Relaxed structures: amorphous Ge29Te37Se28S6

A learned potential made each cell by melting and quenching, and DFT then relaxed it at 0 K.

A cell of the glass, with its volume free (29 Ge, 6 S, 28 Se and 37 Te atoms), relaxed in r2SCAN+rVV10:
100
Lattice="14.5795 0 0 0 14.5795 0 0 0 14.5795" pbc="T T T"
Ge 6.439 5.336 0.058
Te 13.57 11.508 0.059
Ge 4.26 2.126 0.263
Se 0.565 1.717 0.416
Se 12.442 7.923 0.675
Te 8.809 6.145 0.865
S 1.831 9.078 0.931
Ge 11.185 2.016 1.018
Se 12.26 4.165 1.197
S 8.349 9.674 1.176
Se 8.674 13.419 1.204
Ge 14.195 9.409 1.407
Te 0.935 12.966 1.351
Se 4.584 11.861 1.553
Te 5.731 3.617 1.852
Ge 2.422 10.954 2.073
Te 12.691 0.249 2.175
Te 2.401 1.756 2.159
Se 9.186 2.509 2.285
Ge 7.673 7.911 2.437
Ge 8.726 11.399 2.539
Te 5.047 7.828 2.696
Ge 8.355 0.368 2.982
Se 10.957 11.1 3.229
Se 6.009 0.493 3.372
Te 2.635 5.779 3.409
Ge 5.442 12.695 3.629
Ge 11.38 13.361 3.87
Ge 0.199 2.381 3.966
Te 14.055 9.325 4.028
Te 0.112 5.11 4.239
Se 7.247 11.332 4.386
Te 2.075 10.376 4.578
Te 11.42 7.192 4.698
Te 8.583 7.703 4.937
Se 9.469 14.266 4.996
Te 12.297 2.583 5.227
Te 8.589 4.099 5.303
Se 13.279 13.081 5.271
Te 5.321 7.875 5.607
Ge 3.894 5.669 5.709
Te 3.92 12.856 5.723
Se 1.333 1.284 5.832
Te 4.833 3.331 6.515
Ge 13.727 0.668 6.579
Se 10.417 10.485 6.908
Te 6.07 14.267 6.949
Ge 11.631 8.481 6.979
Te 13.514 4.34 7.051
Te 8.892 1.989 7.189
Te 7.891 5.759 7.416
S 2.428 5.897 7.425
Se 13.943 8.845 7.63
Ge 12.393 11.899 7.558
Te 7.36 12.219 8.39
Se 11 13.828 8.377
Ge 3.335 4.108 8.465
Se 4.993 10.853 8.552
Se 2.246 13.721 8.558
Se 11.056 7.147 8.919
Te 11.812 3.079 9.039
Te 2.242 9.665 9.079
Ge 13.069 0.378 9.166
S 1.719 2.745 9.313
Te 8.109 3.657 9.284
Ge 13.26 7.723 9.635
Te 7.702 8.23 9.622
Se 0.135 5.829 9.852
Se 5.112 1.541 10.021
Ge 2.775 0.908 10.085
Ge 1.598 12.008 10.145
S 4.328 5.15 10.214
Se 10.009 11.251 10.306
Ge 5.669 9.605 10.491
Te 13.626 12.17 10.453
Ge 6.13 13.176 10.697
Ge 13.113 4.385 10.875
Te 3.448 8.626 11.41
Te 8.318 0.076 11.509
Ge 4.857 3.425 11.524
Se 13.623 9.008 11.66
Ge 10.29 12.939 11.997
Se 14.194 2.78 12.213
Se 11.671 5.708 12.217
Te 8.56 7.663 12.209
Ge 8.905 10.216 12.157
Se 6.578 11.073 12.238
Te 2.934 12.151 12.345
Te 12.437 14.403 12.293
Te 1.882 0.117 12.418
Te 7.243 3.881 12.548
S 3.372 3.431 13.2
Ge 13.36 7.152 13.183
Se 10.733 1.724 13.303
Se 5.337 0.287 13.821
Se 10.099 11.379 13.828
Ge 7.59 1.254 13.944
Te 0.989 5.962 13.961
Te 4.838 7.31 14.241
Ge 14.182 3.821 14.378

A cell of the glass, with its volume free (29 Ge, 6 S, 28 Se and 37 Te atoms), relaxed in r2SCAN+rVV10:
100
Lattice="14.7092 0 0 0 14.7092 0 0 0 14.7092" pbc="T T T"
Se 7.463 1.442 0.617
Se 2.737 1.66 0.727
Te 6.93 9.036 0.823
Se 8.719 12.479 0.846
Te 9.998 6.358 0.903
S 13.789 7.31 0.921
Se 3.172 8.898 1.318
Ge 10.33 3.777 1.635
Ge 0.119 11.427 1.573
Se 1.66 13.295 1.644
Ge 3.556 3.681 1.674
Te 12.502 12.824 1.746
Ge 14.405 14.638 1.746
Ge 8.501 14.527 2.015
Ge 12.045 7.275 2.258
Te 12.827 3.795 2.492
Ge 6.752 4.739 2.512
Ge 5.122 8.539 2.688
Te 7.032 11.494 2.652
S 5.329 2.991 2.806
Te 10.803 0.598 2.867
Te 11.091 9.619 3.009
Se 1.88 4.593 3.135
Se 0.562 9.87 3.37
Te 8.774 3.601 3.731
Te 6.874 14.035 3.982
Te 5.592 6.463 4.113
Te 14.426 0.951 4.271
Te 12.602 5.805 4.349
Ge 13.191 10.161 4.431
Te 4.658 10.476 4.416
Te 3.561 0.981 4.695
Ge 1.632 2.832 4.664
Ge 1.597 13.733 5.014
Se 1.936 7.427 5.211
Se 12.958 12.404 5.233
Te 9.491 7.553 5.652
Se 9.276 14.375 5.909
Se 12.974 8.675 6.266
S 0.78 3.811 6.494
Te 11.635 2.904 6.628
Te 5.567 9.211 6.689
Te 8.255 9.773 6.676
Ge 0.557 8.566 6.811
Ge 1.904 5.732 6.872
Ge 4.883 1.216 7.036
Te 6.839 2.91 6.956
Ge 14.198 12.221 7.244
Te 11.391 0.301 7.378
Se 1.385 10.719 7.393
Se 5.55 13.659 7.393
S 4.02 5.419 7.524
Te 0.717 14.495 7.545
Te 9.09 5.689 7.746
Ge 7.917 14.157 7.857
Se 0.575 6.856 8.497
Se 3.283 1.805 8.716
Se 12.769 12.224 9.092
Se 8.967 12.414 9.104
Te 11.684 4.028 9.199
Te 7.751 1.661 9.257
Ge 3.759 4.083 9.313
Te 10.927 9.04 9.489
S 6.648 7.761 9.587
Ge 8.899 7.439 9.718
Se 5.386 11.331 10.008
Te 2.174 13.263 10.007
Te 12.825 1.898 10.553
Ge 14.64 11.959 10.581
Te 1.598 4.708 10.674
Te 5.833 4.272 10.873
Te 14.624 9.343 10.938
Ge 7.424 12.184 10.918
Ge 5.092 0.044 11.04
Ge 6.145 9.363 11.091
Ge 10.295 1.208 11.435
Te 1.23 2.12 11.531
Ge 11.326 7.928 11.837
Se 9.292 6.657 11.931
Se 13.288 6.64 11.964
Se 8.058 10.231 12.185
Se 7.234 14.153 12.188
Se 9.338 3.239 12.408
Se 4.428 8.371 12.416
Te 4.838 2.315 12.529
Se 13.652 12.819 12.565
Te 3.113 13.383 12.759
Ge 13.645 10.471 13.074
Te 11.268 9.742 13.741
Te 10.801 14.707 13.738
Se 5.026 12.07 13.932
Ge 0.996 2.697 14.155
S 0.888 4.877 14.347
Ge 13.197 5.442 14.348
Ge 4.669 9.751 14.345
Se 0.86 10.163 14.403
Ge 9.567 2.149 14.493
Te 6.819 5.128 14.643
Te 4.082 5.493 14.616
Se 13.755 1.428 14.683

A cell of the glass, with its volume free (29 Ge, 6 S, 28 Se and 37 Te atoms), relaxed in r2SCAN+rVV10:
100
Lattice="14.9031 0 0 0 14.9031 0 0 0 14.9031" pbc="T T T"
Ge 1.71 7.9 0.245
S 4.603 0.637 0.261
Ge 9.128 5.985 0.282
Te 12.67 10.475 0.84
Te 6.724 12.78 0.768
S 1.505 13.698 0.974
Te 3.379 9.643 1.39
Se 7.854 4.449 1.576
Ge 8.896 11.645 1.581
Te 11.191 6.769 1.668
Se 14.711 7.671 1.679
Ge 13.304 0.311 1.928
S 14.895 1.925 1.865
Se 8.008 9.423 1.928
Te 11.068 1.197 2.842
Se 7.487 0.825 2.986
Te 13.97 12.924 3.007
Se 4.331 2.859 3.089
Ge 9.721 8.393 3.169
Ge 6.406 13.564 3.26
Se 4.042 13.877 3.272
Se 1.481 4.754 3.612
Te 5.02 6.854 3.605
Ge 7.247 5.532 3.66
Ge 0.723 6.996 3.767
Ge 9.5 12.138 3.958
Ge 6.109 2.059 4.422
Ge 3.729 4.734 4.43
Te 11.06 10.12 4.581
Ge 10.812 14.21 4.598
Se 8.757 6.996 4.811
Te 2.181 8.831 4.801
Te 13.25 4.424 5.014
Se 13.629 6.993 5.077
Te 7.271 12.126 5.292
Se 7.286 3.877 5.4
Te 13.188 13.66 5.528
Ge 3.925 14.471 5.523
Se 1.793 0.588 5.771
Se 10.928 4.362 5.95
S 9.848 0.541 6.226
S 5.574 0.917 6.266
Te 4.067 12.282 6.905
Te 3.956 4.377 7.017
Ge 2.269 7.878 7.301
Te 11.62 7.981 7.456
Te 1.511 5.408 7.603
Te 8.026 9.984 7.826
Te 4.774 8.374 7.854
Se 13.116 2.178 7.992
Ge 1.698 0.046 8.081
Te 11.601 12.111 8.068
Ge 10.152 14.264 8.098
Ge 11.609 4.137 8.236
Se 8.257 6 8.349
Te 0.437 9.36 8.48
Se 14.814 13.548 8.565
Ge 9.425 8.031 8.826
Se 7.962 13.885 8.877
Te 3.955 14.018 9.033
Te 12.914 6.225 9.148
Se 1.74 2.01 9.448
Ge 11.38 1.1 9.488
Se 10.038 3.077 9.716
Ge 8.373 11.696 9.759
Te 2.286 10.699 10.02
Ge 14.408 2.306 10.114
Te 6.427 3.262 10.242
Ge 6.982 5.804 10.351
Te 4.942 7.473 10.499
Te 10.788 11.852 10.727
Ge 1.187 13.132 10.749
Se 9.994 8.249 11.104
Se 12.973 0.795 11.279
Se 6.731 11.204 11.308
Te 0.099 4.484 11.477
Te 13.861 9.558 11.834
S 5.595 14.575 11.784
Ge 8.65 6.538 12.075
Te 4.608 3.288 12.285
Se 9.096 14.662 12.423
Te 14.021 12.253 12.464
Te 1.699 9.042 12.655
Ge 7.114 13.134 12.793
Se 1.602 1.339 13.069
Se 3.195 12.495 13.129
Se 9.82 4.786 13.249
Ge 5.797 1.218 13.332
Te 13.592 4.013 13.742
Te 4.635 9.176 13.863
Se 8.128 1.27 13.968
Se 8.045 7.801 14.024
Te 12.351 8.358 14.008
Te 5.205 6.455 14.113
Ge 2.781 14.518 14.3
Se 12.977 0.11 14.487
Ge 14.686 1.773 14.532
Ge 1.322 11.652 14.589
Te 10.718 12.148 14.705
Te 2.681 5.495 14.792

A cell of the glass, with its volume free (29 Ge, 6 S, 28 Se and 37 Te atoms), relaxed in r2SCAN+rVV10:
100
Lattice="14.8624 0 0 0 14.8624 0 0 0 14.8624" pbc="T T T"
Te 14.738 12.936 0.132
Se 14.012 8.592 0.247
Ge 6.305 13.497 0.295
Ge 9.677 0.438 0.591
Se 10.059 2.8 0.762
Se 4.482 6.437 0.824
Ge 2.251 13.936 0.842
Ge 6.539 5.302 0.951
S 13.61 1.723 1.137
Se 6.269 3.05 1.608
Ge 8.429 8.186 1.564
Ge 13.225 14.461 1.662
S 11.035 13.927 1.764
Se 7.663 14.803 1.789
Te 4.368 12.647 1.893
Se 2.025 1.042 2.117
Se 6.573 9.62 2.126
Ge 11.974 2.832 2.176
S 8.049 6.136 2.382
Ge 4.74 8.152 2.424
Te 2.527 9.499 2.392
Te 10.359 9.629 2.535
Se 12.849 5.021 2.571
Te 1.234 7.108 2.781
S 3.088 4.043 3.448
Ge 5.198 3.246 3.665
Te 13.61 10.659 3.786
Se 13.66 13.998 3.952
Ge 1.014 0.102 4.1
Se 4.913 0.988 4.381
Se 11.359 2.316 4.405
Ge 2.864 6.067 4.545
Se 4.953 7.183 4.602
Se 13.401 8.213 4.595
Ge 12.082 4.55 4.797
Te 2.42 12.852 4.824
Te 7.254 13.163 5
Te 9.649 10.028 5.153
Se 0.469 2.049 5.305
Te 10.093 6.135 5.378
Se 6.398 4.12 5.512
Ge 0.421 11.362 5.676
Ge 2.759 2.959 5.802
Te 4.906 10.465 5.834
Te 8.671 0.4 5.949
Ge 11.455 8.326 6.006
Ge 6.426 1.766 6.088
Se 2.174 5.402 6.644
Te 1.149 8.96 6.632
Te 13.663 4.747 6.874
Te 5.506 12.85 7.165
Te 9.435 3.882 7.484
Te 10.769 12.522 7.581
Te 14.079 12.454 7.662
Ge 3.382 9.752 7.846
Te 2.894 0.407 7.87
Te 12.733 1.07 7.987
Ge 11.87 3.487 8.362
Te 5.529 1.121 8.507
Te 12.027 8.484 8.505
Te 5.247 8.142 8.635
Ge 14.339 9.904 8.815
Te 8.583 11.294 8.902
Te 1.642 2.57 9.062
Se 2.946 11.7 9.211
Te 8.647 2.04 9.54
Te 11.593 14.077 9.756
Te 6.737 3.963 10.092
Te 8.176 6.337 10.249
Te 6.965 12.958 10.404
S 11.552 4.252 10.487
Se 0.211 4.958 10.647
Se 1.902 8.382 10.828
Se 3.847 5.287 10.87
Ge 4.171 7.65 10.937
Ge 2.094 10.7 11.237
Te 10.477 11.164 11.312
Se 2.14 14.29 11.395
Ge 1.251 1.619 11.451
Se 13.169 7.904 11.709
Se 14.71 11.437 11.721
Ge 13.32 3.784 11.751
Se 13.777 1.467 11.996
Ge 1.99 4.822 12.244
Ge 8.681 12.764 12.345
Ge 7.503 6.893 12.703
Te 5.679 8.752 12.75
Te 9.638 0.287 12.874
S 2.225 2.775 13.114
Ge 13.515 9.819 13.087
Se 5.472 14.836 13.341
Te 3.375 11.24 13.448
Ge 3.269 13.891 13.443
Se 7.082 4.731 13.591
Ge 14.106 6.759 13.585
Se 12.831 4.766 13.883
Se 1.564 6.377 13.935
Te 11.755 11.47 13.937
Te 9.429 8.083 14.014
Te 7.731 11.487 14.369

A cell of the glass, with its volume free (29 Ge, 6 S, 28 Se and 37 Te atoms), relaxed in r2SCAN+rVV10:
100
Lattice="14.8822 0 0 0 14.8822 0 0 0 14.8822" pbc="T T T"
S 6.931 1.826 0.19
Te 10.814 3.789 0.28
Te 7.1 6.005 0.435
Ge 0.961 8.721 0.57
Se 3.757 3.515 0.658
Te 0.178 4.55 0.686
Te 11.983 14.657 0.695
Ge 13.037 2.32 0.955
Ge 12.207 7.405 1.034
Se 10.109 8.515 0.984
Te 2.603 10.625 1.287
Te 2.192 6.617 1.412
Te 0.874 0.565 1.672
Ge 5.305 2.081 1.722
Te 4.702 8.843 1.657
Te 6.787 11.354 1.935
Te 4.452 14.537 1.911
Ge 1.821 3.014 1.971
Te 13.703 9.317 1.951
Te 9.209 2.844 2.268
Te 8.08 13.845 2.492
Te 12.526 5.729 3.126
Se 13.056 2.147 3.463
Se 6.128 3.225 3.631
Ge 11.162 3.48 3.801
Te 13.028 12.772 3.991
Te 8.682 7.76 4.093
Te 10.853 11.107 4.116
Se 0.981 14.866 4.129
Ge 3.362 14.365 4.245
Se 2.107 3.666 4.251
Ge 5.877 11.047 4.372
Te 5.18 8.516 4.643
Ge 9.01 12.864 4.642
Te 11.4 7.701 4.685
Te 3.451 11.888 4.914
Ge 4.245 2.924 5.076
Te 0.487 8.468 5.243
Se 9.587 0.086 5.629
Se 4.253 0.741 6.024
Se 7.399 11.795 6.042
Se 10.361 3.692 6.066
Ge 13.577 12.126 6.441
Te 8.28 6.793 6.683
Se 13.003 1.024 6.835
Te 13.494 9.56 6.893
Te 4.653 4.604 7.049
Se 14.157 4.866 7.194
Ge 12.303 3.381 7.344
Te 1.766 6.932 7.313
Ge 11.013 14.562 7.432
Te 0.808 13.28 7.462
Te 7.189 3.779 7.628
Te 6.168 8.326 7.552
S 11.847 12.543 7.879
Te 3.282 10.377 8.515
Se 6.96 0.01 8.804
Ge 14.3 0.168 8.77
Se 0.937 1.925 9.095
S 11.815 3.646 9.499
Ge 13.564 5.088 9.538
Te 1.443 8.532 9.467
Se 3.444 13.971 9.511
Ge 6.6 2.219 9.685
Te 10.131 0.419 9.759
Te 12.723 7.517 9.94
Te 6.451 11.104 10.024
Se 4.282 2.482 10.083
Te 4.329 6.911 10.178
Se 8.973 11.431 10.298
Ge 5.666 13.605 10.33
Ge 2.645 11.966 10.466
Ge 12.572 0.153 10.647
Se 0.277 11.881 10.774
Te 6.899 6.089 10.879
Se 0.399 4.866 11.216
Ge 0.473 2.466 11.358
Se 7.904 2.482 11.701
Se 13.134 1.979 12.095
S 12.386 13.303 12.099
Ge 4.415 1.429 12.208
Ge 11.696 7.601 12.324
S 9.755 6.52 12.443
S 5.602 14.382 12.421
Ge 9.361 10.776 12.558
Se 11.641 9.938 12.666
Se 3.317 11.431 12.686
Te 3.464 6.424 12.862
Ge 0.964 11.11 12.942
Te 1.936 1.059 13.008
Ge 5.813 5.384 13.113
Se 0.479 8.786 13.093
Ge 6.088 2.897 13.231
Ge 10.485 14.462 13.229
Se 7.53 9.434 13.305
Ge 13.994 14.23 13.754
Se 13.046 6.406 13.924
Ge 8.736 7.587 14.146
Se 9.414 12.456 14.203
Se 14.716 12.067 14.76

A cell of the glass, with its volume free (29 Ge, 6 S, 28 Se and 37 Te atoms), relaxed in r2SCAN+rVV10:
100
Lattice="14.7062 0 0 0 14.7062 0 0 0 14.7062" pbc="T T T"
Te 10.742 2.026 0.04
Ge 9.711 4.447 0.087
Te 1.459 12.112 0.344
Se 6.302 7.626 0.441
Ge 3.815 2.171 0.496
Ge 6.942 0.072 0.617
Te 11.542 6.219 0.81
Te 3.804 4.719 0.899
Ge 8.375 8.862 0.95
Se 0.282 3.002 1.745
Te 7.696 4.457 1.734
Te 12.693 10.613 1.682
Te 5.055 13.455 1.816
Se 7.772 10.922 1.953
Se 13.282 14.542 2.235
Te 8.886 0.418 2.392
Ge 3.996 0.977 2.626
Ge 1.882 4.568 2.629
Se 0.828 6.665 2.776
Te 0.638 10.878 2.801
Te 9.767 7.859 2.895
Te 11.584 3.641 3.032
Te 3.452 9.962 3.031
Ge 0.19 1.25 3.327
Ge 9.062 2.896 3.277
Se 2.159 14.658 3.743
Se 11.59 11.358 3.831
Se 5.677 2.053 3.945
Te 5.643 6.371 4.055
Ge 12.566 13.507 4.239
Te 7.938 9.622 4.263
Se 2.417 3.816 4.843
Ge 4.8 4.101 4.898
Te 11.723 5.647 4.965
S 10.987 0.081 5.238
Ge 1.215 6.782 5.176
Te 14.463 9.1 5.226
Te 7.387 13.283 5.206
Se 13.925 2.249 5.254
Te 3.64 8.417 5.272
Se 14.482 13.178 5.647
Te 8.594 3.121 5.842
Te 4.783 12.942 5.854
Se 8.273 7.299 6.454
Ge 7.716 0.755 6.665
Ge 14.446 0.541 6.806
Te 1.7 10.08 6.911
Ge 12.156 3.992 7.037
S 11.629 11.894 7.075
Ge 5.286 3.673 7.323
Ge 11.107 14.054 7.361
Se 1.99 0.869 7.5
Se 11.701 8.528 7.578
Te 14.364 5.357 7.89
Te 5.6 1.201 8.108
Ge 10.021 6.917 8.103
Te 8.019 10.967 8.26
Te 4.658 11.563 8.267
Ge 7.38 8.474 8.355
Se 9.164 0.028 8.505
Se 3.389 4.713 8.458
Ge 10.588 10.486 8.494
Se 12.832 0.533 8.553
Se 6.985 4.752 8.644
S 10.592 4.871 8.562
Se 5.036 8.166 8.671
Ge 5.154 5.904 9.518
Ge 1.561 1.745 9.667
Te 14.06 9.862 9.75
Te 14.405 3.612 10.03
Se 8.723 7.516 10.057
Te 5.703 13.18 10.335
Se 3.673 2.07 10.757
Te 11.69 10.851 10.851
S 0.809 0.064 10.971
S 1.061 6.997 11.029
Te 1.382 11.192 11.037
Se 12.066 6.718 11.292
Ge 3.694 8.363 11.499
Ge 1.605 4.854 11.927
Se 4.877 6.071 11.872
Se 5.745 9.832 12.145
Te 12.126 14.13 12.103
Ge 2.696 0.406 12.164
Ge 14.097 7.054 12.486
Te 4.103 12.928 12.532
Ge 7.038 7.689 12.611
S 9.009 5.394 12.864
Te 12.95 1.981 13.059
Ge 10.62 6.977 13.161
Te 9.503 9.367 13.348
Ge 1.214 10.107 13.447
Te 8.037 13.231 13.502
Se 13.745 9.158 13.624
Se 14.66 5.187 13.796
Se 5.867 1.804 14.026
Se 1.827 1.359 14.138
Te 2.849 8.176 14.144
Te 10.745 13.075 14.204
Ge 5.041 9.82 14.597
